Relaxed crystal structures

CaLaAg3 (Cmcm), relaxed in r2SCAN:
{"group": "Cmcm", "cell": {"a": 3.865, "b": 28.192, "c": 4.715}, "sites": [["Ca", "4c", 0, 0.207, 0.25], ["La", "4c", 0, 0.9266, 0.25], ["Ag", "4c", 0, 0.3241, 0.25], ["Ag", "4c", 0, 0.5244, 0.25], ["Ag", "4c", 0, 0.6215, 0.25]]}

Ag5Cu2I8 (P-42m), relaxed in r2SCAN:
{"group": "P-42m", "cell": {"a": 6.41, "c": 12.494}, "sites": [["Cu", "1d", 0.5, 0.5, 0], ["Cu", "1c", 0, 0, 0.5], ["Ag", "1b", 0.5, 0.5, 0.5], ["Ag", "4m", 0, 0.5, 0.2392], ["I", "4n", 0.2569, 0.2569, 0.1096], ["I", "4n", 0.2343, 0.2343, 0.621]]}

Ag12Cu4TeBr15 (I-43m), relaxed in r2SCAN:
{"group": "I-43m", "cell": {"a": 12.212}, "sites": [["Te", "2a", 0, 0, 0], ["Br", "6b", 0, 0.5, 0.5], ["Br", "24g", 0.2432, 0.2432, 0.0171], ["Cu", "8c", 0.1171, 0.1171, 0.1171], ["Ag", "24g", 0.3757, 0.3757, 0.1351]]}

ScAg3Hg4 (Im-3m), relaxed in r2SCAN:
{"group": "Im-3m", "cell": {"a": 6.885}, "sites": [["Sc", "2a", 0, 0, 0], ["Ag", "6b", 0, 0.5, 0.5], ["Hg", "8c", 0.25, 0.25, 0.25]]}

NiAg4Sn4 (P-6m2), relaxed in r2SCAN:
{"group": "P-6m2", "cell": {"a": 4.44, "c": 11.05}, "sites": [["Ag", "2g", 0, 0, 0.1269], ["Ag", "2g", 0, 0, 0.3756], ["Sn", "1c", "1/3", "2/3", 0], ["Ni", "1e", "2/3", "1/3", 0], ["Sn", "2i", "2/3", "1/3", 0.2499], ["Sn", "1d", "1/3", "2/3", 0.5]]}

Ag12Cu4SbBr15 (Fmm2), relaxed in r2SCAN:
{"group": "Fmm2", "cell": {"a": 17.091, "b": 17.587, "c": 12.096}, "sites": [["Ag", "8c", 0, 0.1139, 0], ["Ag", "8d", 0.1276, 0, 0.2845], ["Ag", "16e", 0.1153, 0.2459, 0.7642], ["Ag", "16e", 0.2473, 0.1253, 0.5136], ["Cu", "8c", 0, 0.1213, 0.5343], ["Cu", "8d", 0.1232, 0, 0.749], ["Sb", "4a", 0, 0, 0.6331], ["Br", "4a", 0, 0, 0.1465], ["Br", "8b", 0.25, 0.25, 0.1419], ["Br", "8c", 0, 0.2479, 0.113], ["Br", "8d", 0.247, 0, 0.6458], ["Br", "16e", 0.1124, 0.1312, 0.3971], ["Br", "16e", 0.1299, 0.1125, 0.8734]]}

CuAg5In2 (P4/mmm), relaxed in r2SCAN:
{"group": "P4/mmm", "cell": {"a": 4.078, "c": 8.48}, "sites": [["In", "1a", 0, 0, 0], ["In", "1b", 0, 0, 0.5], ["Cu", "1c", 0.5, 0.5, 0], ["Ag", "1d", 0.5, 0.5, 0.5], ["Ag", "4i", 0, 0.5, 0.2417]]}

MnAg5In2 (Pmm2), relaxed in r2SCAN:
{"group": "Pmm2", "cell": {"a": 5.998, "b": 4.805, "c": 5.042}, "sites": [["In", "1a", 0, 0, 0], ["Mn", "1c", 0.5, 0, -0.002], ["Ag", "2e", 0.2544, 0, 0.5065], ["Ag", "1b", 0, 0.5, 0.3605], ["In", "1d", 0.5, 0.5, 0.3546], ["Ag", "2f", 0.2534, 0.5, 0.8548]]}

MnAg5Sb2 (Pmm2), relaxed in r2SCAN:
{"group": "Pmm2", "cell": {"a": 5.819, "b": 4.751, "c": 5.623}, "sites": [["Sb", "1a", 0, 0, 0], ["Mn", "1c", 0.5, 0, 0.0276], ["Ag", "2e", 0.2516, 0, 0.5342], ["Ag", "1b", 0, 0.5, 0.3699], ["Sb", "1d", 0.5, 0.5, 0.3262], ["Ag", "2f", 0.2564, 0.5, 0.8283]]}

MnAg3In2 (Pm), relaxed in PBEsol:
{"group": "Pm", "cell": {"a": 5.092, "b": 4.781, "c": 5.092, "beta": 120.15}, "sites": [["In", "1a", 0.99, 0, 0], ["Mn", "1a", 0.3311, 0, 0.6596], ["Ag", "1a", 0.6743, 0, 0.3408], ["In", "1b", 0.3659, 0.5, 0.0023], ["Ag", "1b", 0.0245, 0.5, 0.3517], ["Ag", "1b", 0.6711, 0.5, 0.6612]]}

MnAg3In2 (Pm), relaxed in r2SCAN:
{"group": "Pm", "cell": {"a": 5.175, "b": 4.836, "c": 5.169, "beta": 119.93}, "sites": [["In", "1a", 0.99, 0, 0], ["Mn", "1a", 0.3314, 0, 0.6595], ["Ag", "1a", 0.6767, 0, 0.3435], ["In", "1b", 0.3649, 0.5, 0.0092], ["Ag", "1b", 0.0235, 0.5, 0.3562], ["Ag", "1b", 0.669, 0.5, 0.6645]]}

MnAg3In2 (P-3m1), relaxed in r2SCAN:
{"group": "P-3m1", "cell": {"a": 4.714, "c": 5.84}, "sites": [["Mn", "1a", 0, 0, 0], ["In", "2d", "1/3", "2/3", 0.2032], ["Ag", "1b", 0, 0, 0.5], ["Ag", "2d", "1/3", "2/3", 0.7009]]}
